Relaxed structures: Zn0.375Cd0.625Se/Zn0.125Cd0.1875Mg0.6875Se on InP(001)

Each layer is strained to the substrate's lattice, and an alloy is one quasirandom cell.

A superlattice of the two layers (Cd20Mg17Se48Zn11), relaxed in r2SCAN:
96
Lattice="8.3226 0 0 0 8.3226 0 0 0 36.0136" pbc="T T T"
Cd 4.167 0.052 0.829
Zn 8.298 0.071 0.805
Cd 4.173 4.114 0.83
Cd 8.306 4.123 0.811
Se 1.95 0.127 2.264
Se 6.359 0.127 2.304
Se 2.073 4.044 2.408
Se 6.244 4.043 2.446
Zn 2.033 2.043 3.818
Zn 6.278 2.043 3.847
Cd 2.026 6.29 3.781
Cd 6.287 6.289 3.806
Se 4.149 1.95 5.132
Se 0.002 2.074 5.265
Se 4.149 6.341 5.314
Se 0.004 6.234 5.447
Zn 4.153 0.031 6.671
Zn 8.321 0.033 6.685
Zn 0 4.112 6.702
Cd 4.155 4.093 6.693
Se 2.077 0.014 8.017
Se 6.236 0.013 8.011
Se 1.959 4.156 8.16
Se 6.358 4.155 8.154
Cd 2.027 2.031 9.696
Cd 6.291 2.031 9.695
Cd 2.028 6.3 9.704
Cd 6.289 6.299 9.702
Se 4.158 2.072 11.21
Se 4.159 6.246 11.26
Se 8.322 1.949 11.36
Se 8.321 6.376 11.412
Cd 0.003 4.138 12.822
Cd 4.154 4.13 12.829
Zn 0.003 0.033 12.879
Cd 4.155 0.025 12.852
Se 1.977 0.103 14.349
Se 6.343 0.106 14.333
Se 6.241 4.049 14.419
Se 2.077 4.052 14.437
Zn 6.262 2.056 15.842
Cd 6.264 6.264 15.828
Zn 2.058 2.055 15.859
Cd 2.056 6.264 15.858
Se 4.17 2.054 17.187
Se 8.311 2.075 17.241
Se 4.173 6.242 17.417
Se 8.307 6.233 17.474
Mg 4.187 0.049 18.793
Mg 8.289 0.054 18.82
Mg 4.186 4.094 18.771
Mg 8.291 4.096 18.837
Se 2.086 0.03 20.223
Se 2.101 4.116 20.237
Se 6.229 0.039 20.331
Se 6.212 4.111 20.344
Cd 2.105 6.246 21.804
Mg 6.226 6.248 21.772
Cd 2.105 2.062 21.887
Mg 6.225 2.064 21.881
Se 8.261 6.237 23.308
Se 8.276 2.082 23.402
Se 4.228 6.296 23.375
Se 4.21 2.02 23.467
Mg 4.169 4.189 24.836
Mg 8.318 4.193 24.825
Mg 0.002 8.288 24.816
Zn 4.186 8.287 24.835
Se 2.15 8.215 26.24
Se 6.245 4.164 26.3
Se 2.082 4.279 26.295
Se 6.2 8.316 26.254
Mg 6.225 2.071 27.742
Mg 6.23 6.249 27.745
Cd 2.101 2.07 27.752
Zn 2.11 6.263 27.754
Se 0.058 6.26 29.147
Se 4.117 6.239 29.197
Se 4.228 2.092 29.316
Se 8.261 2.082 29.269
Mg 8.314 4.206 30.686
Mg 4.177 8.294 30.72
Mg 8.307 8.297 30.692
Mg 4.177 4.2 30.752
Se 2.071 8.297 32.137
Se 2.057 4.197 32.171
Se 6.274 4.209 32.246
Se 6.253 8.286 32.219
Cd 2.051 2.07 33.721
Mg 6.274 2.072 33.669
Cd 2.046 6.265 33.815
Mg 6.277 6.263 33.783
Se 4.23 2.088 35.174
Se 8.255 1.981 35.281
Se 4.221 6.24 35.297
Se 8.262 6.365 35.412
